Relaxed surfaces of Sn4As3 (R-3m)

Miller indices refer to the conventional cell with roughly a = 4.1 Å, c = 36.0 Å. A slab's termination, or an adsorbate's site, needn't be the most stable one. Unless it was free, the lattice is the bulk crystal's, which may come from another functional.

A (10-17) slab (12 As and 16 Sn atoms), relaxed in r2SCAN+rVV10:
28
Lattice="4.092 0 0 -2.046 14.6014 0 0 0 23.3366" pbc="T T F"
As 2.046 2.533 7.223
As -0.001 12.898 7.266
Sn 0.001 0.68 7.366
Sn -0.002 4.637 7.378
As 2.044 6.737 7.448
Sn -0.002 8.593 7.5
Sn 2.046 11.139 7.515
Sn 2.047 2.565 9.97
Sn -0.001 13.053 9.979
As -0.001 4.571 10.147
As -0.002 0.312 10.186
Sn 2.044 6.509 10.192
As 0 8.729 10.234
Sn 2.045 10.512 10.441
Sn 0.001 0.629 12.895
As 2.046 2.411 13.102
Sn 0.002 4.632 13.145
As 2.047 6.57 13.189
As 2.048 10.829 13.15
Sn -0.001 8.576 13.366
Sn 0.001 12.689 13.357
Sn 0 0.002 15.821
Sn 2.048 2.548 15.836
As 0.002 4.404 15.888
Sn 2.048 6.504 15.958
Sn 2.045 10.461 15.971
As 0 8.608 16.114
As 0.001 12.844 16.071

A (10-14) slab (12 As and 16 Sn atoms), relaxed in r2SCAN+rVV10:
28
Lattice="4.092 0 0 0 12.9287 0 0 0 27.1932" pbc="T T F"
Sn 0 3.071 7.483
As 2.046 4.863 7.703
Sn 0 7.129 8.326
As 2.046 9.027 8.613
Sn 0 10.961 9.19
As 2.046 0.141 9.753
Sn 0 1.871 10.225
Sn 2.046 4.47 10.363
As 0 6.239 11.014
Sn 2.046 8.439 11.291
As 0 10.394 11.92
Sn 2.046 12.277 12.387
As 0 1.515 12.914
Sn 2.046 3.283 13.463
Sn 0 5.761 13.73
As 2.046 7.528 14.279
Sn 0 9.695 14.806
As 2.046 11.578 15.273
Sn 0 0.604 15.903
As 2.046 2.805 16.179
Sn 0 4.573 16.831
Sn 2.046 7.173 16.968
As 0 8.902 17.44
Sn 2.046 11.011 18.003
As 0 0.016 18.58
Sn 2.046 1.914 18.867
As 0 4.18 19.49
Sn 2.046 5.972 19.71

A (0001) slab (3 As and 4 Sn atoms), relaxed in r2SCAN+rVV10:
7
Lattice="4.092 0 0 -2.046 3.5438 0 0 0 24.0756" pbc="T T F"
Sn 0 0 7.058
As 0 2.363 8.513
Sn 2.046 1.181 10.418
As 0 0 12.038
Sn 0 2.363 13.657
As 2.046 1.181 15.562
Sn 0 0 17.017

A (01-12) slab (12 As and 16 Sn atoms), relaxed in r2SCAN+rVV10:
28
Lattice="4.092 0 0 0 12.2641 0 0 0 27.6476" pbc="T T F"
Sn 0 10.103 7.342
Sn 2.046 6.567 7.81
As 0 2.728 8.079
As 2.046 11.444 8.637
As 0 7.871 9.101
Sn 2.046 3.931 9.302
Sn 0 0.798 9.961
Sn 2.046 9.615 10.654
Sn 0 6.06 11.21
As 2.046 2.275 11.589
As 0 10.859 12.135
As 2.046 7.249 12.638
Sn 0 3.436 13.025
Sn 2.046 12.261 13.555
Sn 0 8.854 14.093
Sn 2.046 5.414 14.623
As 0 1.601 15.009
As 2.046 10.255 15.513
As 0 6.576 16.059
Sn 2.046 2.79 16.438
Sn 0 11.5 16.994
Sn 2.046 8.053 17.686
Sn 0 4.92 18.346
As 2.046 0.979 18.547
As 0 9.671 19.011
As 2.046 6.123 19.569
Sn 0 2.284 19.837
Sn 2.046 11.012 20.306

A (1 0 -1 10) slab (15 As and 20 Sn atoms), relaxed in r2SCAN+rVV10:
35
Lattice="4.092 0 0 0 16.8631 0 0 0 26.1999" pbc="T T F"
Sn 0 3.584 7.191
As 2.046 1.782 7.51
Sn 0 16.513 7.783
As 2.046 14.409 7.989
Sn 0 12.603 8.437
As 2.046 10.209 8.744
Sn 0 8.535 9.311
Sn 2.046 6.031 9.681
As 0 4.168 9.901
Sn 2.046 2.029 10.237
As 0 0.094 10.537
Sn 2.046 14.913 10.683
As 0 12.703 11.275
Sn 2.046 10.837 11.397
Sn 0 8.371 12.293
As 2.046 6.561 12.364
Sn 0 4.425 12.826
As 2.046 2.482 13.1
Sn 0 0.54 13.374
As 2.046 15.267 13.836
Sn 0 13.457 13.906
Sn 2.046 10.991 14.803
As 0 9.125 14.924
Sn 2.046 6.915 15.517
As 0 4.871 15.663
Sn 2.046 2.936 15.963
As 0 0.797 16.298
Sn 2.046 15.797 16.519
Sn 0 13.293 16.889
As 2.046 11.619 17.456
Sn 0 9.225 17.763
As 2.046 7.419 18.211
Sn 0 5.315 18.417
As 2.046 3.183 18.689
Sn 0 1.381 19.009

A (1 0 -1 13) slab (15 As and 20 Sn atoms), relaxed in r2SCAN+rVV10:
35
Lattice="4.092 0 0 -2.046 19.5101 0 0 0 26.3619" pbc="T T F"
Sn -0.002 3.302 7.189
As 2.043 1.539 7.701
Sn 2.044 18.958 8.177
As -0.003 16.861 8.619
Sn 2.043 6.059 9.348
Sn 2.043 15.148 9.279
As -0.004 4.259 9.795
As -0.001 12.596 10.079
Sn 2.045 2.105 10.375
As -0.003 0.193 10.875
Sn 2.045 11.056 10.97
Sn -0.001 17.745 11.228
Sn 0 8.57 11.666
As 2.045 6.739 12.008
As 2.045 15.581 12.095
Sn -0.001 13.82 12.434
Sn 0.001 4.723 12.687
As 2.046 2.789 13.181
Sn -0.001 0.855 13.674
Sn 2.047 11.269 13.928
As 0.001 9.508 14.267
As 0.001 18.349 14.354
Sn 2.046 16.519 14.695
Sn 2.047 7.344 15.134
Sn 0.001 14.033 15.392
As 0.003 5.386 15.487
Sn 2.047 3.474 15.987
As 2.047 12.493 16.283
As 0.004 1.32 16.567
Sn 0.003 19.03 17.014
Sn 0.003 9.941 17.083
As 2.049 8.228 17.743
Sn 0.002 6.13 18.185
As 2.049 4.04 18.661
Sn 0.002 2.277 19.173

A (1 1 -2 15) slab (21 As and 28 Sn atoms), relaxed in r2SCAN+rVV10:
49
Lattice="7.0876 0 0 -1.1813 15.7949 0 0 0 25.3613" pbc="T T F"
As 0.12 11.416 7.123
As 2.224 6.64 7.825
Sn 1.362 9.18 7.987
Sn 1.289 15.739 7.96
Sn 2.035 12.803 8.355
Sn 3.515 3.82 8.567
As 3.573 10.613 8.716
As 4.693 1.207 8.903
Sn 4.502 7.573 9.021
As 5.777 5.146 9.447
Sn 4.761 14.586 9.524
Sn 6.023 11.587 9.555
Sn -0.02 2.578 10.141
Sn 1.136 6.361 10.343
As 0.025 9.221 10.367
As 0.058 15.686 10.4
As 2.315 3.891 11.061
Sn 2.422 10.32 11.202
Sn 1.238 13.373 11.227
Sn 3.588 1.324 11.462
As 3.547 7.858 11.702
Sn 4.741 5.091 11.997
As 3.639 14.422 12.005
Sn 4.776 12.007 12.565
As 5.906 2.543 12.681
Sn 5.855 8.875 12.796
As -0.096 6.46 13.356
Sn 5.89 15.79 13.365
As -0.003 13.024 13.659
Sn 1.137 3.763 13.899
Sn 2.306 7.508 14.134
Sn 1.121 10.562 14.159
As 2.41 1.196 14.3
As 3.486 5.196 14.961
As 3.519 11.661 14.994
Sn 2.408 14.521 15.018
Sn 4.745 2.509 15.22
Sn 5.87 6.295 15.837
Sn 4.609 9.295 15.806
As 4.855 15.735 15.914
Sn -0.959 13.308 16.34
As 0.032 3.88 16.459
As -0.029 10.268 16.646
Sn 1.21 1.267 16.794
Sn 1.509 8.078 17.006
Sn 2.254 5.143 17.402
Sn 2.182 11.702 17.374
As 1.32 14.241 17.536
As 3.424 9.466 18.238

A (1 0 -1 19) slab (21 As and 28 Sn atoms), relaxed in r2SCAN+rVV10:
49
Lattice="4.092 0 0 -2.046 25.4668 0 0 0 29.6114" pbc="T T F"
Sn -0.001 2.608 7.126
As 2.045 0.94 7.865
Sn 2.046 5.73 8.764
Sn 2.045 24.46 8.813
As -0.001 4.042 9.523
As -0.001 22.482 9.626
Sn 2.046 1.991 10.404
Sn 0.001 8.679 10.465
Sn 2.045 20.932 10.608
As 2.047 6.969 11.216
As -0.001 0.206 11.324
As -0.001 18.558 11.751
Sn -0.001 23.833 12.042
Sn 2.047 11.709 12.119
Sn -0.001 4.997 12.248
As 0.002 9.998 12.871
Sn 2.045 17.152 12.851
As 2.046 3.203 13.106
As 2.046 21.854 13.297
Sn -0.001 1.386 13.931
Sn -0.001 14.719 13.903
Sn 0 20.146 13.882
Sn 2.045 8.073 13.993
As 2.046 12.977 14.565
As 0 6.246 14.806
As 0 24.983 15.046
Sn 2.047 4.42 15.619
Sn 0.001 11.107 15.68
Sn 2.046 17.813 15.729
Sn 2.047 23.24 15.708
As 0 16.105 16.314
As 2.046 9.29 16.505
As -0.002 2.495 16.74
Sn 0.001 20.807 16.76
Sn 0.001 7.496 17.363
Sn 2.045 0.783 17.493
Sn 2.047 14.127 17.57
As 2.047 19.401 17.86
As 0.001 12.287 18.288
As 2.045 5.524 18.395
Sn 0.001 17.028 19.003
Sn -0.001 3.814 19.146
Sn 2.046 10.502 19.207
As 2.047 15.477 19.986
As 0.001 8.45 20.088
Sn 2.047 6.763 20.848
Sn 0.001 13.5 20.798
As 2.047 11.553 21.746
Sn 0.001 9.885 22.485

A (1 0 -1 19) slab (30 As and 40 Sn atoms), relaxed in r2SCAN+rVV10:
70
Lattice="4.092 0 0 -2.046 25.4668 0 0 0 34.6352" pbc="T T F"
Sn 0 2.485 7.196
As 2.046 0.805 7.909
Sn 2.046 5.619 8.803
Sn 2.046 24.341 8.939
As 0 3.936 9.582
As 0 22.412 9.694
Sn 2.047 1.861 10.45
Sn -0.002 8.605 10.469
Sn 2.048 20.813 10.704
As 2.044 6.904 11.242
As 0 0.12 11.443
As -0.003 18.592 11.629
Sn 2.045 11.682 12.065
Sn 0 23.684 12.145
Sn 0.003 4.946 12.283
Sn 2.043 17.129 12.634
As -0.001 9.987 12.855
As 2.046 3.179 13.197
As 2.045 21.755 13.369
Sn 0.001 14.791 13.736
Sn 0 1.35 13.962
Sn 2.047 8.065 13.964
Sn -0.001 19.985 13.98
As 2.045 13.045 14.458
As 0 6.261 14.868
As 0 24.939 15.093
Sn 2.045 17.87 15.525
Sn 2.045 4.444 15.65
Sn -0.002 11.203 15.588
Sn 2.045 23.199 15.741
As -0.001 16.138 16.122
As 2.046 9.406 16.483
As 0.001 2.523 16.844
Sn 0 21.099 17.148
Sn -0.001 7.622 17.34
Sn 2.047 14.24 17.295
Sn 2.046 0.763 17.487
As 2.045 19.339 17.792
As 0 12.457 18.152
As 2.047 5.725 18.514
Sn 2.047 24.13 18.894
Sn 2.048 10.659 19.047
Sn 0.001 17.419 18.986
Sn 0.001 3.992 19.11
As 0 22.389 19.543
As 2.046 15.601 19.767
As 0.001 8.817 20.177
Sn 2.047 1.877 20.655
Sn -0.001 13.797 20.671
Sn 2.046 20.512 20.673
Sn 2.045 7.071 20.899
As 0.001 0.107 21.267
As 0 18.683 21.438
As 2.047 11.875 21.78
Sn 0.003 4.733 22.001
Sn 2.043 16.916 22.352
Sn 0 23.645 22.491
Sn 0.001 10.181 22.571
As 2.049 3.27 23.007
As 2.046 21.742 23.192
As 0.002 14.958 23.393
Sn -0.002 1.049 23.931
Sn 2.048 13.257 24.166
Sn -0.001 20.001 24.185
As 0 24.917 24.942
As 2.046 17.926 25.054
Sn 2.046 22.988 25.696
Sn 0 16.243 25.833
As 0 21.057 26.726
Sn 2.046 19.377 27.439

A (1 0 -1 16) slab (18 As and 24 Sn atoms), relaxed in r2SCAN+rVV10:
42
Lattice="4.092 0 0 0 22.4063 0 0 0 28.2529" pbc="T T F"
Sn 0 2.923 7.163
As 2.046 1.219 7.817
Sn 0 21.576 8.559
Sn 2.046 5.88 9.035
As 2.046 19.545 9.2
As 0 4.133 9.671
Sn 0 17.913 10.048
Sn 2.046 2.049 10.417
Sn 0 8.705 10.935
As 2.046 15.461 11.038
As 0 0.194 11.15
As 2.046 6.947 11.557
Sn 2.046 20.697 11.717
Sn 0 14.001 12.056
Sn 0 4.9 12.475
As 0 18.634 12.799
Sn 2.046 11.541 12.952
As 2.046 3.043 13.164
Sn 2.046 16.896 13.278
As 0 9.754 13.482
Sn 0 1.146 13.842
Sn 2.046 7.822 14.411
As 2.046 21.62 14.771
Sn 0 14.478 14.975
As 0 5.925 15.088
Sn 0 19.834 15.301
As 2.046 12.74 15.453
Sn 2.046 4.067 15.777
Sn 2.046 17.373 16.197
Sn 0 10.677 16.535
As 0 2.021 16.696
As 2.046 8.774 17.103
As 0 15.913 17.215
Sn 2.046 0.263 17.318
Sn 0 6.918 17.836
Sn 2.046 13.461 18.205
As 2.046 4.834 18.582
As 0 11.829 19.053
Sn 0 3.088 19.218
Sn 2.046 9.798 19.694
As 0 7.749 20.436
Sn 2.046 6.045 21.09

A (1 0 -1 16) slab (27 As and 36 Sn atoms), relaxed in r2SCAN+rVV10:
63
Lattice="4.092 0 0 0 22.4063 0 0 0 33.9629" pbc="T T F"
Sn 0 2.776 7.185
As 2.046 1.049 7.777
Sn 0 21.463 8.677
Sn 2.046 5.78 9.021
As 2.046 19.481 9.291
As 0 4.038 9.67
Sn 0 17.818 10.184
Sn 2.046 1.921 10.391
Sn 0 8.649 10.886
As 2.046 15.544 10.945
As 0 0.116 11.262
As 2.046 6.901 11.54
Sn 0 14.012 11.842
Sn 2.046 20.577 11.828
Sn 0 4.868 12.44
Sn 2.046 11.597 12.779
As 0 18.566 12.907
As 2.046 3.034 13.222
As 0 9.812 13.383
Sn 2.046 16.76 13.393
Sn 0 1.161 13.865
Sn 2.046 7.862 14.344
Sn 0 14.55 14.778
As 2.046 21.602 14.851
As 0 5.992 15.106
As 2.046 12.781 15.25
Sn 0 19.826 15.38
Sn 2.046 4.122 15.757
Sn 0 10.812 16.262
Sn 2.046 17.624 16.634
As 0 2.111 16.802
As 2.046 8.968 16.981
As 0 15.824 17.161
Sn 2.046 0.312 17.329
Sn 0 7.124 17.701
Sn 2.046 13.814 18.206
Sn 0 20.515 18.583
As 2.046 5.155 18.713
As 0 11.943 18.857
As 2.046 18.74 19.112
Sn 0 3.385 19.185
Sn 2.046 10.073 19.619
Sn 0 16.774 20.098
Sn 2.046 1.176 20.57
As 0 8.123 20.58
As 2.046 14.901 20.74
As 0 21.776 21.056
Sn 2.046 6.339 21.184
Sn 0 13.067 21.523
Sn 0 3.924 22.121
Sn 2.046 19.765 22.135
As 2.046 11.035 22.423
As 0 17.82 22.701
As 2.046 2.391 23.018
Sn 0 9.286 23.077
Sn 2.046 16.015 23.572
Sn 0 0.118 23.779
As 0 13.897 24.293
As 2.046 20.861 24.672
Sn 2.046 12.156 24.942
Sn 0 18.879 25.286
As 2.046 16.886 26.186
Sn 0 15.16 26.778

A (21-34) slab (24 As and 32 Sn atoms), relaxed in r2SCAN+rVV10:
56
Lattice="10.8265 0 0 -1.5466 12.1661 0 0 0 24.7663" pbc="T T F"
As 5.278 8.075 7.396
Sn 3.186 6.384 7.494
Sn 7.789 9.919 7.739
As -0.731 11.52 7.686
Sn 2.956 1.135 8.038
As 5.464 2.863 8.17
Sn 7.516 4.58 8.522
Sn -0.69 6.658 8.523
As 1.585 8.205 8.764
Sn 4.016 9.871 9.036
Sn 10.178 1.073 9.228
As 6.149 11.655 9.165
As 1.587 3.02 9.614
Sn 3.925 4.467 9.676
Sn 6.174 7.01 9.664
As 8.575 8.365 9.955
Sn 0.009 10.347 9.988
As 2.344 12.003 10.297
Sn 6.179 1.503 10.428
As 8.474 3.369 10.757
Sn -0.049 4.83 10.864
Sn 2.258 7.11 11.139
As 4.669 8.531 11.41
Sn 6.902 10.569 11.576
As -1.518 12.143 11.691
Sn 2.346 1.615 11.863
As 4.677 3.527 12.1
Sn 6.979 5.025 12.314
Sn 9.261 7.338 12.452
As 0.736 8.836 12.667
Sn 3.067 10.748 12.903
As 6.931 0.219 13.076
Sn 9.338 1.794 13.19
As 0.744 3.832 13.356
Sn 3.155 5.252 13.627
Sn 5.463 7.533 13.902
As 7.766 8.994 14.009
Sn -0.766 10.86 14.338
As 3.069 0.36 14.469
Sn 5.405 2.016 14.778
As 7.664 3.998 14.811
Sn 10.066 5.353 15.102
Sn 1.488 7.896 15.091
As 3.826 9.343 15.153
Sn 6.061 11.29 15.539
As 10.091 0.708 15.601
Sn 1.397 2.492 15.73
As 3.828 4.158 16.002
Sn 6.104 5.705 16.244
Sn 8.724 7.783 16.244
As -0.05 9.499 16.597
Sn 2.457 11.227 16.728
Sn 8.45 2.443 17.027
As 6.145 0.843 17.081
Sn 2.227 5.979 17.272
As 0.135 4.288 17.37

A (11-26) slab (18 As and 24 Sn atoms), relaxed in r2SCAN+rVV10:
42
Lattice="7.0876 0 0 2.3625 12.711 0 0 0 25.5992" pbc="T T F"
As 4.749 1.83 7.108
Sn 3.645 9.161 7.637
Sn 6.838 3.266 7.869
As 5.915 10.689 7.915
Sn 2.496 5.31 8.402
Sn 8.08 12.426 8.532
As 4.7 6.906 8.926
As 1.154 1.253 9.086
Sn 3.524 2.592 9.328
Sn 7.022 8.669 9.36
As 2.377 10.027 9.977
Sn 4.767 11.555 10.225
Sn 5.955 4.811 10.324
As 1.246 6.09 10.693
As 4.703 0.694 11.008
Sn 3.594 7.878 11.269
Sn 7.134 2.006 11.42
As 5.92 9.421 11.806
Sn 2.387 4.097 12.168
Sn 8.286 10.956 12.373
As 4.735 5.471 12.645
As 3.534 12.706 12.954
Sn 7.07 7.221 13.226
Sn 3.52 1.369 13.431
As 2.349 8.756 13.794
Sn 5.86 3.459 14.179
Sn 4.675 10.299 14.33
As 1.203 4.771 14.591
As 7.023 12.087 14.906
Sn 7.039 0.655 15.275
Sn 3.502 6.621 15.375
As 5.892 8.15 15.622
Sn 8.335 9.507 16.239
Sn 2.382 2.874 16.271
As 4.752 4.213 16.514
As 3.569 11.271 16.673
Sn 7.277 5.751 17.067
Sn 3.41 0.156 17.198
Sn 6.156 2.2 17.73
As 2.354 7.488 17.684
Sn 4.623 9.016 17.962
As 1.157 3.636 18.491

A (1 0 -1 16) slab (18 As and 24 Sn atoms), relaxed in r2SCAN+rVV10:
42
Lattice="4.092 0 0 0 22.4063 0 0 0 25.2301" pbc="T T F"
Sn 0 13.748 7.279
As 0 5.08 7.555
Sn 2.046 20.587 7.557
As 2.046 11.98 7.843
As 0 18.893 8.235
Sn 2.046 3.614 8.435
Sn 0 10.077 8.774
Sn 2.046 16.846 9.026
Sn 0 1.175 9.421
As 2.046 8.096 9.477
As 0 14.926 9.793
Sn 0 6.283 9.966
As 2.046 21.803 10.062
Sn 2.046 13.057 10.394
Sn 0 19.772 10.822
Sn 2.046 4.053 11.376
As 0 11.043 11.429
As 2.046 17.897 11.574
As 0 2.327 11.896
Sn 2.046 9.213 11.935
Sn 0 16.122 12.392
Sn 2.046 0.28 12.838
Sn 0 7.188 13.295
As 2.046 14.074 13.334
As 0 20.911 13.657
As 2.046 5.359 13.802
Sn 0 12.348 13.854
Sn 2.046 19.036 14.408
Sn 0 3.344 14.836
As 0 17.005 15.169
Sn 2.046 10.119 15.264
As 2.046 1.476 15.437
As 0 8.306 15.753
Sn 2.046 15.226 15.81
Sn 0 21.962 16.204
Sn 2.046 6.325 16.456
Sn 0 12.788 16.795
As 2.046 19.915 16.995
As 0 4.422 17.387
As 2.046 11.321 17.675
Sn 0 18.221 17.673
Sn 2.046 2.653 17.951
